Relaxed structures: amorphous Zr70La22Bi8 oxide

A learned potential made each cell by melting and quenching, and DFT then relaxed it at 0 K.

A cell of the glass, with its volume free (Bi3La7O63Zr24), relaxed in r2SCAN+rVV10:
97
Lattice="10.9612 0 0 0 10.9612 0 0 0 10.9612" pbc="T T T"
O 2.174 4.22 0.043
O 2.645 9.771 0.039
O 1.12 7.391 0.163
Zr 1.035 2.378 0.522
O 9.841 5.808 0.5
O 5.103 5.877 0.528
O 7.353 2.38 0.867
Zr 0.906 9.459 0.926
Bi 8.487 9.811 0.872
O 0.191 0.45 0.958
O 7.374 7.924 1.147
La 4.203 3.834 1.244
O 5.023 1.377 1.421
Zr 8.927 3.917 1.352
Zr 5.044 7.956 1.452
O 7.515 5.377 1.651
La 0.924 5.858 1.9
O 3.201 7.331 1.887
O 10.382 8.239 1.95
O 2.524 2.004 2.111
O 0.279 3.338 2.176
O 4.858 9.776 2.25
Zr 8.836 6.989 2.47
O 7.637 10.897 2.608
Zr 3.653 0.423 2.805
Zr 6.691 1.83 2.759
O 1.822 10.176 2.764
O 2.729 4.823 3.04
O 9.748 5.373 3.027
La 9.986 0.857 3.121
O 8.482 2.734 3.089
O 5.623 3.525 3.208
O 5.481 7.173 3.335
Zr 1.761 3.124 3.861
Zr 3.391 6.75 3.955
O 1.328 7.153 4.022
O 8.17 8.083 4.013
O 5.328 0.792 4.081
Bi 6.528 5.255 4.138
La 6.241 9.522 4.327
O 10.318 9.869 4.326
O 0.365 1.79 4.509
O 3.523 8.856 4.511
Zr 1.204 9.157 4.488
O 3.094 1.716 4.697
O 4.518 5.381 4.959
O 7.96 10.691 5.505
O 1.507 3.977 5.64
Zr 9.141 8.763 5.763
Zr 4.617 1.515 6.104
O 9.396 6.605 6.067
O 1.855 10.245 6.132
O 2.953 6.965 6.155
O 0.186 8.399 6.262
O 6.532 5.41 6.359
O 4.95 10.468 6.446
O 6.534 2.018 6.536
La 0.695 5.99 6.569
Zr 3.532 9.01 6.568
La 1.012 1.644 6.698
O 7.444 8.134 6.797
Zr 4.556 5.789 6.996
Zr 8.218 0.803 7.192
O 4.536 3.621 7.241
O 9.74 2.006 7.392
Zr 8.082 6.224 7.483
O 9.477 10.084 7.517
O 8.263 4.097 7.553
O 3.215 1.554 7.719
O 4.819 7.794 7.676
Zr 0.417 9.428 8.116
Zr 6.436 3.53 8.171
O 3.082 5.391 8.443
O 2.636 9.208 8.4
O 0.946 3.327 8.539
O 10.06 5.53 8.534
O 0.827 7.4 8.558
O 0.989 0.275 8.729
O 6.085 5.559 8.746
Bi 6.311 9.133 8.733
O 7.421 1.785 8.932
Zr 2.983 3.396 8.912
Zr 9.736 3.549 8.885
O 4.953 0.051 9.309
Zr 2.945 0.075 9.408
O 8.197 7.3 9.404
O 5.072 3.048 9.832
La 3.036 7.259 9.831
Zr 10.329 7.059 9.969
O 10.501 9.161 10.086
O 7.997 4.349 10.167
O 5.324 8.129 10.342
O 2.702 1.821 10.377
Zr 6.118 1.327 10.517
O 7.117 10.501 10.502
Zr 6.949 6.032 10.632
O 10.119 2.921 10.804

A cell of the glass, with its volume free (Bi2La8O63Zr24), relaxed in r2SCAN+rVV10:
97
Lattice="10.995 0 0 0 10.995 0 0 0 10.995" pbc="T T T"
Zr 7.721 2.139 0.144
Zr 10.095 4.74 0.281
O 0.206 8.791 0.475
O 2.821 8.67 0.81
O 3.138 2.298 0.938
La 9.344 10.169 0.913
O 1.065 0.155 1.115
O 8.522 3.759 1.055
O 7.974 8.224 1.209
Zr 4.767 1.259 1.279
O 3.867 5.073 1.252
O 6.028 2.964 1.424
Zr 5.884 5.076 1.468
O 0.513 3.95 1.622
O 10.044 6.299 1.675
Zr 4.73 8.751 1.672
O 7.979 1.05 2.047
O 5.73 10.486 2.151
O 5.113 6.908 2.505
La 1.231 8.856 2.647
La 1.59 1.889 2.673
O 7.498 5.606 2.809
O 1.892 6.553 2.843
Zr 8.453 7.341 2.856
Zr 0.221 5.441 3.128
O 10.13 10.043 3.198
O 3.949 1.235 3.272
Zr 3.594 5.655 3.324
O 3.511 9.086 3.328
La 7.969 3.162 3.402
O 2.887 3.748 3.841
O 5.506 4.335 3.782
Zr 7.063 10.695 3.782
O 7.566 8.795 3.956
O 9.912 4.261 4.126
O 10.285 7.164 4.09
O 1.559 10.804 4.114
O 6.38 1.778 4.628
O 0.036 1.989 4.582
Zr 4.503 2.734 4.682
Zr 3.575 10.564 4.673
Zr 10.628 10.989 4.926
O 8.573 0.543 5.042
O 5.581 10.323 5.103
O 1.051 5.37 5.191
O 4.016 6.273 5.213
Bi 6.347 5.389 5.713
Zr 10.965 3.618 5.821
O 3.53 1.369 5.892
O 7.643 3.637 6.053
Zr 10.914 6.936 6.051
O 10.729 9.21 6.107
O 3.161 9.452 6.302
O 4.734 4.075 6.437
Zr 7.607 1.641 6.571
Bi 5.331 8.476 6.607
O 0.774 0.485 6.843
O 9.986 5.288 6.79
O 1.769 7.254 6.819
O 1.718 3.503 6.946
Zr 3.016 5.591 6.857
O 9.715 2.656 7.223
O 7.643 8.269 7.284
Zr 2.342 1.623 7.517
Zr 1.488 9.345 7.529
O 8.776 0.295 7.723
O 6.015 1.341 7.661
Zr 9.186 9.313 7.826
O 7.101 5.421 7.934
O 4.407 6.812 7.858
O 10.552 7.699 7.973
Zr 8.862 4.446 8.282
O 5.507 9.496 8.446
O 2.815 10.665 8.576
Zr 10.32 1.333 8.812
La 5.466 3.754 8.755
O 3.196 4.848 8.849
O 3.786 2.115 8.903
O 0.071 10.268 9.023
Zr 4.845 0.252 9.085
O 7.717 2.997 9.202
O 1.224 1.646 9.341
O 1.76 8.341 9.347
La 7.04 7.364 9.599
O 10.361 3.486 9.674
O 9.195 5.94 9.797
O 8.957 8.773 9.751
Zr 10.816 7.522 9.973
La 3.388 6.809 10.225
La 2.02 3.549 10.372
O 9.254 1.01 10.498
O 6.043 1.151 10.537
O 6.076 5.322 10.535
O 0.869 5.862 10.491
Zr 1.888 10.187 10.576
O 5.252 7.995 10.895
O 3.905 10.837 10.984

A cell of the glass, with its volume free (Bi3La7O63Zr24), relaxed in r2SCAN+rVV10:
97
Lattice="10.9306 0 0 0 10.9306 0 0 0 10.9306" pbc="T T T"
O 8.871 8.998 0.032
O 9.831 6.566 0.17
O 1.377 0.302 0.307
O 7.134 0.388 0.39
Zr 10.622 9.835 0.452
Zr 0.934 6.705 0.606
O 8.31 4.242 0.896
Zr 5.665 1.896 1.096
O 3.575 2.327 1.083
O 6.726 6.424 1.115
O 6.466 8.97 1.305
O 2.899 9.542 1.318
Zr 8.402 7.541 1.362
Zr 4.907 7.522 1.468
O 9.56 0.09 1.719
O 5.711 3.841 1.658
O 0.281 4.903 1.738
O 2.706 6.843 1.704
Zr 2.759 0.657 1.892
O 0.403 8.407 2.015
Bi 10.04 2.013 2.34
O 4.856 0.424 2.397
La 3.281 4.302 2.381
Zr 7.496 10.549 2.392
O 7.245 1.745 2.532
O 4.959 5.975 2.822
O 1.239 1.704 2.901
Zr 7.061 4.991 2.885
O 8.997 6.206 2.875
O 8.54 8.885 2.922
Zr 2.272 8.557 2.993
O 4.472 8.501 3.124
O 8.616 3.747 3.669
Zr 10.456 4.818 3.719
O 2.63 10.458 3.761
O 3.684 2.437 3.983
O 1.59 4.306 4.062
O 9.185 0.985 4.256
O 6.73 10.812 4.307
O 6.859 6.629 4.403
Zr 4.645 0.345 4.489
O 6.224 3.902 4.514
O 0.417 6.485 4.47
Zr 7.428 2.169 4.621
Zr 4.797 7.178 4.653
La 9.517 7.825 4.745
O 2.687 7.643 4.864
Zr 1.802 2.225 4.987
O 3.959 5.33 5.052
O 10.78 3.021 5.364
O 4.601 9.609 5.567
O 0.829 0.533 5.667
O 9.371 5.389 5.744
Zr 1.983 5.705 5.69
O 5.763 1.671 5.779
Zr 4.557 3.433 5.758
Zr 9.937 1.025 6.134
O 3.337 1.13 6.121
O 2.523 3.666 6.357
O 8.389 2.47 6.486
O 0.13 8.719 6.543
La 2.322 9.742 6.464
Bi 7.188 5.894 6.555
O 5.485 7.356 6.568
O 8.257 7.812 6.741
La 6.599 9.653 6.783
Zr 9.994 4.028 7.083
O 8.894 10.538 7.203
O 0.744 5.088 7.366
O 3.064 6.317 7.457
O 4.74 3.703 7.733
O 10.556 2.059 7.939
Bi 9.759 8.764 8.186
O 3.618 8.981 8.303
La 4.337 1.514 8.473
O 6.43 0.237 8.605
O 6.456 6.125 8.636
Zr 4.693 7.182 8.569
O 2.098 0.059 8.668
Zr 2.553 4.716 8.664
O 6.416 8.604 8.84
O 8.986 4.182 8.947
La 8.283 1.474 9.233
O 2.353 2.759 9.214
Zr 0.833 1.453 9.5
O 10.251 10.807 9.586
O 4.024 5.589 9.848
O 6.083 2.454 10.088
O 1.138 5.278 10.122
Zr 2.803 9.628 10.094
La 6.382 4.689 10.264
O 1.068 8.453 10.325
Zr 6.063 9.846 10.301
O 4.364 0.075 10.479
O 4.464 8.233 10.519
O 10.443 2.457 10.821
Zr 9.931 4.462 10.796

A cell of the glass, with its volume free (Bi3La9O66Zr24), relaxed in r2SCAN+rVV10:
102
Lattice="11.2239 0 0 0 11.2239 0 0 0 11.2239" pbc="T T T"
O 2.565 9.318 0.046
O 9.309 1.105 0.231
O 6.654 3.07 0.178
O 5.49 5.843 0.33
Zr 4.192 7.311 0.391
Zr 0.073 1.242 0.744
O 8.567 8.856 0.669
O 1.985 0.521 0.788
La 9.879 6.885 1.014
O 8.526 4.807 1.3
Zr 5.118 10.438 1.323
O 6.365 0.712 1.444
O 0.909 7.769 1.406
O 10.884 10.432 1.445
Bi 3.551 3.297 1.654
O 2.014 4.755 1.894
Zr 1.582 9.8 1.877
La 7.935 2.242 2.222
O 3.693 7.114 2.263
La 6.643 5.609 2.444
O 5.963 8.934 2.516
O 10.511 2.02 2.591
O 3.598 10.492 2.613
O 11.078 5.504 2.849
O 2.096 2.323 2.852
Zr 1.744 6.605 2.99
Bi 8.096 9.211 3.031
O 8.677 6.947 3.205
O 4.569 4.058 3.295
O 8.435 0.347 3.39
Zr 0.509 3.576 3.361
O 2.024 8.623 3.596
O 0.961 10.837 3.741
O 7.211 3.828 3.87
Zr 10.282 0.453 4.091
La 4.411 8.473 4.206
O 10.006 9.544 4.518
Bi 2.52 0.947 4.626
Zr 9.922 5.995 4.588
O 9.85 3.949 4.655
O 2.996 6.196 4.678
O 5.643 6.405 4.67
O 0.412 7.092 4.768
O 0.402 1.927 4.999
O 1.323 4.301 5.071
Zr 4.405 4.774 5.224
O 7.366 8.76 5.184
Zr 0.711 9.13 5.21
O 4.286 10.879 5.709
Zr 7.737 3.942 5.78
O 9.485 0.378 5.944
O 8.331 5.999 5.931
O 4.1 2.492 6.122
O 7.06 2.068 6.301
O 2.227 8.124 6.319
O 1.602 10.731 6.319
Zr 8.721 9.679 6.393
Zr 11.11 3.335 6.503
Zr 1.685 6.07 6.483
Zr 6.541 7.021 6.54
O 6.069 4.812 6.62
O 10.867 5.513 6.592
O 4.952 8.427 6.636
Zr 5.473 0.925 6.91
O 3.38 4.992 6.994
O 10.723 9.135 6.977
O 9.163 3.364 7.141
Zr 3.364 9.654 7.108
O 7.141 10.928 7.261
Zr 8.658 1.36 7.635
O 8.028 8.193 7.655
O 10.815 1.639 7.768
O 1.289 3.814 7.91
Zr 3.204 2.949 7.989
Zr 0.223 10.992 8.076
La 9.765 6.687 8.355
O 1.129 6.796 8.444
O 5.859 6.882 8.488
O 4.505 10.626 8.451
O 2.287 1.188 8.562
O 5.174 2.024 8.601
O 9.417 10.756 8.575
O 1.951 9.64 8.751
La 6.301 9.177 9.031
O 7.786 2.132 9.22
O 8.136 5.249 9.175
La 5.89 4.797 9.355
O 3.572 3.847 9.709
Zr 1.277 8.127 9.993
O 10.546 8.515 10.1
O 0.315 11.21 10.12
Zr 2.684 11.182 10.147
La 1.454 4.717 10.2
O 7.349 10.812 10.349
O 10.585 5.684 10.393
Zr 6.306 1.363 10.454
La 9.102 3.707 10.543
O 2.662 6.694 10.559
Zr 9.381 10.324 10.767
O 4.456 0.479 10.946
O 5.21 8.94 11.098
O 0.208 3.051 11.219

A cell of the glass, with its volume free (Bi3La7O65Zr25), relaxed in r2SCAN+rVV10:
100
Lattice="11.0189 0 0 0 11.0189 0 0 0 11.0189" pbc="T T T"
O 5.36 0.138 0.023
O 5.739 6.465 0.015
La 8.203 7.036 0.213
O 10.749 0.226 0.351
O 2.239 1.055 0.543
O 7.974 0.42 0.669
O 9.945 2.981 0.815
O 7.236 3.259 0.863
Zr 5.571 4.595 0.862
Zr 4.704 7.977 0.865
Bi 0.191 4.857 0.973
O 3.302 9.605 1.235
O 6.572 8.733 1.299
Zr 6.371 1.302 1.433
O 4.631 2.566 1.418
O 2.975 7.03 1.353
Zr 9.396 10.185 1.443
O 1.843 3.348 1.569
Zr 1.417 8.4 1.613
Zr 0.437 1.595 1.668
O 10.252 8.226 1.805
O 9.312 5.696 1.851
O 4.098 4.947 2.284
O 6.842 5.27 2.32
O 0.9 10.292 2.527
Zr 8.445 3.873 2.634
O 0.962 6.459 2.628
O 6.014 0.052 2.992
O 9.93 0.859 2.992
O 5.084 7.31 2.971
O 7.526 2.124 3.083
Zr 3.519 3.142 3.149
O 10.533 3.882 3.173
O 8.386 9.782 3.165
La 3.297 10.713 3.341
Zr 6.434 8.951 3.405
O 1.481 1.714 3.508
Zr 3.004 6.42 3.454
Bi 10.075 6.935 3.567
O 2.383 8.376 3.632
Zr 6.157 5.815 4.249
O 7.544 7.437 4.216
Zr 7.959 0.51 4.254
O 5.297 3.793 4.297
O 2.362 4.313 4.316
Zr 0.169 10.876 4.441
O 3.961 1.659 4.498
O 7.949 4.652 4.481
O 4.683 9.337 4.529
Zr 0.519 3.236 4.804
O 10.834 8.834 4.957
O 4.29 6.065 5.17
O 1.744 6.484 5.38
O 6.977 9.883 5.365
O 2.003 10.462 5.414
O 9.464 0.007 5.539
Zr 5.462 2.396 5.741
O 9.681 3.129 5.683
O 0.457 1.446 5.808
O 7.312 1.637 5.814
Zr 1.675 8.426 5.788
Zr 2.958 5.065 6.421
O 6.902 6.207 6.4
Zr 5.108 9.785 6.403
Zr 8.299 4.447 6.48
La 8.431 8.287 6.478
O 1.244 3.95 6.669
O 9.574 5.956 6.787
O 4.834 0.657 6.952
O 3.453 8.605 7.003
Zr 9.707 1.435 7.092
O 3.965 3.307 7.082
O 6.436 3.687 7.158
La 2.367 1.282 7.31
O 0.79 8.299 7.706
O 6.276 8.823 7.715
O 2.572 6.124 8.139
O 8.903 10.76 8.114
O 9.163 3.245 8.174
O 0.215 1.136 8.322
La 0.132 5.282 8.357
Bi 6.052 6.646 8.37
Zr 5.475 3.041 8.838
Zr 2.573 8.116 8.828
O 7.931 7.339 8.921
O 2.361 10.339 8.878
La 10.888 10.068 9.317
O 3.749 1.691 9.413
O 6.96 1.876 9.46
La 7.17 10.375 9.632
O 6.849 4.516 9.67
O 1.284 3.781 9.859
O 4.235 8.699 9.951
Zr 8.49 3.372 10.122
O 4.344 4.151 10.204
O 9.564 5.143 10.186
O 1.304 8.337 10.546
Zr 3.468 10.804 10.527
O 9.014 9.217 10.673
Zr 2.784 2.967 10.759

A cell of the glass, with its volume free (Bi2La8O65Zr25), relaxed in r2SCAN+rVV10:
100
Lattice="11.1531 0 0 0 11.1531 0 0 0 11.1531" pbc="T T T"
O 7.248 10.403 0.01
Zr 1.252 1.655 0.35
O 8.173 3.348 0.356
Bi 0.439 6.746 0.36
Zr 7.605 1.277 0.55
O 5.588 1.288 0.571
O 7.771 7.652 0.572
O 5.115 4.126 0.941
O 0.41 3.336 1.118
O 2.181 5.852 1.242
O 2.958 2.563 1.323
Zr 3.469 7.684 1.346
O 1.423 8.505 1.265
Zr 10.547 10.399 1.274
O 4.332 9.584 1.369
O 5.227 6.934 1.749
O 1.163 0.067 1.791
O 8.811 0.234 1.95
Zr 1.781 4.147 2.328
La 6.597 8.747 2.41
O 7.232 2.399 2.639
La 3.969 0.5 2.654
Bi 8.971 3.794 2.765
Zr 5.47 3.888 2.843
O 7.008 5.165 2.885
O 10.501 9.223 2.93
Zr 1.426 9.172 3.315
O 3.575 4.698 3.426
O 0.267 5.084 3.369
O 2.864 7.6 3.359
O 6.198 10.947 3.397
O 8.241 7.681 3.616
Zr 7.916 0.721 3.788
O 1.789 2.646 3.987
O 3.025 10.136 4.026
O 9.72 2.043 4.155
O 4.698 2.367 4.175
O 5.72 7.481 4.603
Zr 7.385 6.162 4.663
Zr 3.869 6.561 4.749
O 8.761 10.28 4.703
O 8.183 4.157 4.849
O 0.623 7.842 4.773
Zr 9.762 8.497 4.783
O 0.716 10.941 4.785
Zr 0.409 1.675 5.178
Zr 3.261 3.434 5.28
O 5.145 4.942 5.349
Zr 0.252 5.68 5.281
O 9.442 6.445 5.376
O 2.255 5.24 5.746
O 7.727 1.234 5.779
O 10.801 3.773 5.87
Zr 8.938 2.926 6.275
O 3.531 7.617 6.388
La 2.18 9.753 6.388
O 8.22 8.419 6.516
O 1.739 2.447 6.716
O 7.065 6.073 6.741
O 10.501 9.383 6.688
O 3.418 0.427 6.838
O 10.059 1.147 6.837
La 5.587 1.234 6.808
Zr 8.623 10.548 6.771
O 4.276 3.21 7.038
La 5.853 8.316 7.065
O 7.209 3.274 7.416
Zr 5.647 4.647 7.439
O 10.87 5.97 7.375
O 6.7 10.467 7.411
Zr 8.976 6.618 7.563
O 1.417 8.28 8.082
La 0.946 4.272 8.303
O 9.705 3.254 8.375
O 4.756 6.185 8.373
O 3.922 9.215 8.425
Zr 2.634 1.394 8.472
O 0.94 11.073 8.462
Zr 3.104 7.378 8.724
Zr 11.017 9.297 8.683
O 9.263 10.514 8.777
O 4.743 1.293 9.034
Zr 10.195 1.262 9.01
O 9.542 7.854 8.97
O 8.119 5.57 9.163
O 6.578 8.253 9.345
O 2.983 3.329 9.414
O 0.77 2.242 9.508
Zr 7.942 3.595 9.517
O 5.872 3.92 9.57
O 8.162 1.519 9.71
O 1.525 6.278 9.749
La 4.919 10.303 10.242
Zr 8.218 8.866 10.261
O 2.866 0.782 10.541
O 3.953 7.595 10.548
Zr 4.387 2.724 10.692
La 6.057 6.209 10.763
O 10.431 9.152 10.861
O 10.498 0.795 11.049
